Relaxed structures: Fm-3m MgS(100) on Imma Ca3GeO(121)

9 cells of MgS(100) on 2 of Ca3GeO(121), with [011] along [3-1-1]; the film is strained by +4.7% and −1.0% in the plane and −0.9% along its normal. The learned potential PET-MAD placed the film on the substrate, for up to three pairs of terminations. DFT then relaxed up to 6 Å on each side of the interface, with the rest of the substrate held and the rest of the film rigid, and the same atoms of each slab alone.

The strained slab of Fm-3m MgS(100) alone (63 Mg and 63 S atoms), relaxed in r2SCAN+rVV10:
126
Lattice="6.6148 9.4113 0 -6.6775 9.4113 0 0 0 28.8" pbc="T T F"
S -0.451 2.632 6.621
S 1.754 5.769 6.621
S -1.207 7.86 6.621
S 3.959 8.906 6.621
S -4.168 9.952 6.621
S 0.998 10.997 6.621
S -1.963 13.089 6.621
S 3.203 14.134 6.621
S 0.242 16.226 6.621
Mg 2.132 3.157 6.801
Mg -0.829 5.248 6.801
Mg 4.337 6.294 6.801
Mg -3.79 7.34 6.801
Mg 1.376 8.385 6.801
Mg 6.542 9.431 6.801
Mg -1.585 10.477 6.801
Mg 3.581 11.522 6.801
Mg 0.62 13.614 6.801
Mg -0.45 2.632 9.22
Mg 1.755 5.769 9.22
Mg -1.206 7.861 9.22
Mg 3.96 8.907 9.22
Mg -4.167 9.952 9.22
Mg 0.999 10.998 9.22
Mg -1.962 13.089 9.22
Mg 3.204 14.135 9.22
Mg 0.243 16.227 9.22
S 2.133 3.155 9.283
S -0.828 5.246 9.283
S 4.338 6.292 9.283
S -3.789 7.337 9.283
S 1.377 8.383 9.283
S 6.542 9.429 9.283
S -1.584 10.475 9.283
S 3.582 11.52 9.283
S 0.621 13.612 9.283
S -0.45 2.632 11.832
Mg 2.133 3.155 11.832
Mg -0.828 5.247 11.832
S 1.755 5.769 11.832
Mg 4.338 6.292 11.832
Mg -3.789 7.338 11.832
S -1.206 7.861 11.832
Mg 1.377 8.384 11.832
S 3.96 8.906 11.832
Mg 6.543 9.429 11.832
S -4.167 9.952 11.832
Mg -1.584 10.475 11.832
S 0.999 10.998 11.832
Mg 3.582 11.521 11.832
S -1.962 13.089 11.832
Mg 0.621 13.612 11.832
S 3.204 14.135 11.832
S 0.243 16.226 11.832
Mg -0.45 2.632 14.4
S 2.133 3.155 14.4
S -0.828 5.247 14.4
Mg 1.755 5.769 14.4
S 4.338 6.292 14.4
S -3.789 7.338 14.4
Mg -1.206 7.861 14.4
S 1.377 8.384 14.4
Mg 3.96 8.906 14.4
S 6.543 9.429 14.4
Mg -4.167 9.952 14.4
S -1.584 10.475 14.4
Mg 0.999 10.998 14.4
S 3.582 11.521 14.4
Mg -1.962 13.089 14.4
S 0.621 13.612 14.4
Mg 3.204 14.135 14.4
Mg 0.243 16.226 14.4
S -0.45 2.632 16.967
Mg 2.133 3.155 16.967
Mg -0.828 5.247 16.967
S 1.755 5.769 16.967
Mg 4.338 6.292 16.967
Mg -3.789 7.338 16.967
S -1.206 7.861 16.967
Mg 1.377 8.384 16.967
S 3.96 8.906 16.967
Mg 6.543 9.429 16.967
S -4.167 9.952 16.967
Mg -1.584 10.475 16.967
S 0.999 10.998 16.967
Mg 3.582 11.521 16.967
S -1.962 13.089 16.967
Mg 0.621 13.612 16.967
S 3.204 14.135 16.967
S 0.243 16.226 16.967
S 2.132 3.154 19.505
S -0.828 5.245 19.505
S 4.337 6.291 19.505
S -3.789 7.337 19.505
S 1.377 8.382 19.505
S 6.542 9.428 19.505
S -1.584 10.474 19.505
S 3.582 11.519 19.505
S 0.621 13.611 19.505
Mg -0.448 2.635 19.579
Mg 1.757 5.772 19.579
Mg -1.204 7.864 19.579
Mg 3.962 8.909 19.579
Mg -4.165 9.955 19.579
Mg 1.001 11.001 19.579
Mg -1.96 13.092 19.579
Mg 3.206 14.138 19.579
Mg 0.245 16.229 19.579
Mg 2.133 3.16 21.989
Mg -0.828 5.252 21.989
Mg 4.338 6.298 21.989
Mg -3.789 7.343 21.989
Mg 1.377 8.389 21.989
Mg 6.543 9.435 21.989
Mg -1.584 10.48 21.989
Mg 3.582 11.526 21.989
Mg 0.621 13.617 21.989
S -0.45 2.632 22.167
S 1.755 5.769 22.167
S -1.206 7.861 22.167
S 3.96 8.906 22.167
S -4.167 9.952 22.167
S 0.999 10.998 22.167
S -1.962 13.089 22.167
S 3.204 14.135 22.167
S 0.243 16.226 22.167

The interface (84 Ca, 28 Ge, 63 Mg, 28 O and 63 S atoms), relaxed in r2SCAN+rVV10:
266
Lattice="6.6148 9.4113 0 -6.6775 9.4113 0 0 0 53.76" pbc="T T F"
Ca -2.321 4.63 6.702
Ca -4.284 9.367 6.708
Ca 2.362 9.367 6.708
Ca -2.352 14.042 6.702
Ca -0.067 7.018 7.811
Ca -0.099 16.43 7.811
Ca 0.116 2.31 7.922
O -0.312 4.663 7.873
O -6.302 9.347 7.878
O 0.344 9.347 7.878
Ca 0.085 11.721 7.922
O -0.343 14.075 7.873
Ge -3.279 7.012 8.138
Ge 3.367 7.012 8.138
Ge -3.33 11.72 8.13
Ge 3.316 11.72 8.13
Ca 1.698 4.777 9.513
Ca -1.652 9.402 9.52
Ca 4.995 9.402 9.52
Ca 1.667 14.188 9.513
Ca -1.593 4.633 9.732
Ca -5.007 9.182 9.726
Ca 1.639 9.182 9.726
Ca -1.624 14.045 9.732
Ca -3.47 11.714 11.203
Ca 3.176 11.714 11.203
Ge 0.026 2.267 11.277
O -3.295 4.644 11.324
Ge 0.028 6.973 11.284
O -3.319 9.364 11.326
O 3.327 9.364 11.326
Ge -0.005 11.678 11.277
O -3.327 14.055 11.324
Ge -0.003 16.385 11.284
Ca -3.167 7.009 11.413
Ca 3.479 7.009 11.413
Ca -1.494 4.454 12.808
Ca -5.122 9.361 12.805
Ca 1.525 9.361 12.805
Ca -1.526 13.865 12.808
Ca 1.83 4.657 13.096
Ca -1.797 9.564 13.093
Ca 4.849 9.564 13.093
Ca 1.799 14.068 13.096
Ca -0.134 7.014 14.467
Ca -0.165 16.425 14.467
O 0.019 4.662 14.612
Ge -3.307 7.008 14.608
Ge 3.339 7.008 14.608
O -6.643 9.367 14.612
O 0.004 9.367 14.612
Ge -3.332 11.726 14.617
Ge 3.314 11.726 14.617
O -0.012 14.073 14.612
Ca 0.172 2.309 14.757
Ca 0.141 11.72 14.757
Ca -1.792 4.667 16.128
Ca -4.842 9.17 16.131
Ca 1.804 9.17 16.131
Ca -1.823 14.078 16.128
Ca 1.533 4.869 16.416
Ca -1.517 9.373 16.419
Ca 5.129 9.373 16.419
Ca 1.502 14.281 16.416
Ca -3.481 11.731 17.79
Ca 3.165 11.731 17.79
Ge 0.023 2.313 17.931
O -3.313 4.673 17.935
Ge -0.002 7.032 17.94
O -3.328 9.378 17.935
O 3.318 9.378 17.935
Ge -0.009 11.725 17.931
O -3.344 14.084 17.935
Ge -0.033 16.443 17.94
Ca -3.175 7.026 18.081
Ca 3.471 7.026 18.081
Ca -1.512 4.476 19.454
Ca -5.139 9.383 19.451
Ca 1.507 9.383 19.451
Ca -1.543 13.887 19.454
Ca 1.813 4.679 19.742
Ca -1.815 9.586 19.739
Ca 4.832 9.586 19.739
Ca 1.781 14.09 19.742
Ca -0.151 7.036 21.113
Ca -0.182 16.447 21.113
O 0.002 4.684 21.258
Ge -3.325 7.03 21.254
Ge 3.321 7.03 21.254
O -6.66 9.389 21.258
O -0.014 9.389 21.258
Ge -3.349 11.748 21.263
Ge 3.297 11.748 21.263
O -0.029 14.095 21.258
Ca 0.154 2.331 21.404
Ca 0.123 11.743 21.404
Ca -1.809 4.689 22.774
Ca -4.859 9.192 22.777
Ca 1.787 9.192 22.777
Ca -1.84 14.1 22.774
Ca 1.515 4.891 23.062
Ca -1.535 9.395 23.065
Ca 5.111 9.395 23.065
Ca 1.484 14.303 23.062
Ca -3.445 11.742 24.456
Ca 3.158 11.75 24.457
O 3.27 14.101 24.54
Ge 0.024 2.361 24.582
Ge -0.001 7.069 24.615
O -3.324 9.401 24.575
O 3.309 9.398 24.551
Ge -0.064 11.782 24.574
O -3.371 14.095 24.586
Ge -0.045 16.486 24.634
Ca -3.195 7.028 24.675
Ca 3.416 7.049 24.72
Ca 1.545 4.638 26.129
Ca -1.564 9.535 26.134
Ca 1.538 14.052 26.141
Ca 5.019 9.62 26.156
Ca -1.669 4.542 26.417
Ca -5.02 9.384 26.376
Ca 1.629 9.423 26.394
Ca -1.684 13.985 26.396
Ge -3.313 6.991 27.665
Ge 3.232 11.765 27.741
Ge 3.291 7.078 27.752
O 6.346 9.415 27.943
Ge -3.314 11.716 27.926
O 0.292 4.644 28
O -0.267 9.374 28.002
O 0.198 14.13 27.967
Ca -0.159 16.484 27.995
Ca 0.004 7.005 28.085
Ca 0.103 2.279 28.316
Ca 0.005 11.762 28.309
Ca -2.322 9.206 29.008
Ca 2.341 4.802 29.057
Ca 4.225 9.362 29.119
Ca 2.273 14.222 29.079
Mg -3.115 11.689 30.821
S 0.28 6.806 31.333
S 0.973 1.708 31.413
Mg 2.91 7.281 31.378
S 5.536 7.951 31.406
S -0.369 12.029 31.353
Mg -2.321 6.408 31.468
S -1.984 3.752 31.561
S 3.288 4.733 31.608
Mg -5.232 8.425 31.582
S -2.651 9.018 31.634
S 2.583 9.861 31.562
Mg -0.825 14.654 31.635
S 1.691 15.207 31.573
Mg 0.021 9.453 31.689
Mg 2.17 12.33 31.654
Mg 0.477 4.225 31.789
Mg 5.15 10.663 31.83
Mg 1.137 1.633 34.098
Mg -1.962 3.769 34.138
S -2.279 6.361 34.103
Mg 0.309 6.849 34.095
S 2.891 7.326 34.087
Mg 5.462 7.884 34.072
S -5.256 8.434 34.117
S -0.052 9.444 34.147
Mg 2.538 9.908 34.146
Mg -0.501 12.055 34.077
S 2.102 12.555 34.147
S -0.821 14.681 34.132
Mg 1.762 15.202 34.119
S 0.665 4.247 34.191
Mg 3.276 4.712 34.155
Mg -2.672 8.998 34.157
S 5.106 10.508 34.214
S -3.026 11.564 34.16
S 1.059 1.615 36.708
S -1.902 3.707 36.708
Mg 0.681 4.23 36.708
S 3.264 4.753 36.708
Mg -2.28 6.321 36.708
S 0.303 6.844 36.708
Mg 2.886 7.367 36.708
S 5.469 7.89 36.708
Mg -5.241 8.413 36.708
S -2.658 8.935 36.708
Mg -0.075 9.458 36.708
S 2.508 9.981 36.708
Mg 5.091 10.504 36.708
Mg -3.036 11.55 36.708
S -0.453 12.072 36.708
Mg 2.13 12.595 36.708
Mg -0.831 14.687 36.708
S 1.752 15.21 36.708
Mg 1.059 1.615 39.275
Mg -1.902 3.707 39.275
S 0.681 4.23 39.275
Mg 3.264 4.753 39.275
S -2.28 6.321 39.275
Mg 0.303 6.844 39.275
S 2.886 7.367 39.275
Mg 5.469 7.89 39.275
S -5.241 8.413 39.275
Mg -2.658 8.935 39.275
S -0.075 9.458 39.275
Mg 2.508 9.981 39.275
S 5.091 10.504 39.275
S -3.036 11.55 39.275
Mg -0.453 12.072 39.275
S 2.13 12.595 39.275
S -0.831 14.687 39.275
Mg 1.752 15.21 39.275
S 1.059 1.615 41.843
S -1.902 3.707 41.843
Mg 0.681 4.23 41.843
S 3.264 4.753 41.843
Mg -2.28 6.321 41.843
S 0.303 6.844 41.843
Mg 2.886 7.367 41.843
S 5.469 7.89 41.843
Mg -5.241 8.413 41.843
S -2.658 8.935 41.843
Mg -0.075 9.458 41.843
S 2.508 9.981 41.843
Mg 5.091 10.504 41.843
Mg -3.036 11.55 41.843
S -0.453 12.072 41.843
Mg 2.13 12.595 41.843
Mg -0.831 14.687 41.843
S 1.752 15.21 41.843
S 0.681 4.228 44.38
S -2.28 6.32 44.38
S 2.886 7.365 44.38
S -5.241 8.411 44.38
S -0.075 9.457 44.38
S 5.09 10.503 44.38
S -3.036 11.548 44.38
S 2.13 12.594 44.38
S -0.831 14.685 44.38
Mg 1.061 1.618 44.454
Mg -1.9 3.71 44.454
Mg 3.266 4.756 44.454
Mg 0.305 6.847 44.454
Mg 5.471 7.893 44.454
Mg -2.656 8.938 44.454
Mg 2.51 9.984 44.454
Mg -0.451 12.075 44.454
Mg 1.754 15.213 44.454
Mg 0.681 4.235 46.865
Mg -2.28 6.327 46.865
Mg 2.886 7.372 46.865
Mg -5.241 8.418 46.865
Mg -0.075 9.464 46.865
Mg 5.091 10.509 46.865
Mg -3.036 11.555 46.865
Mg 2.13 12.601 46.865
Mg -0.831 14.692 46.865
S 1.059 1.615 47.042
S -1.902 3.707 47.042
S 3.264 4.752 47.042
S 0.303 6.844 47.042
S 5.469 7.89 47.042
S -2.658 8.935 47.042
S 2.508 9.981 47.042
S -0.453 12.072 47.042
S 1.752 15.21 47.042
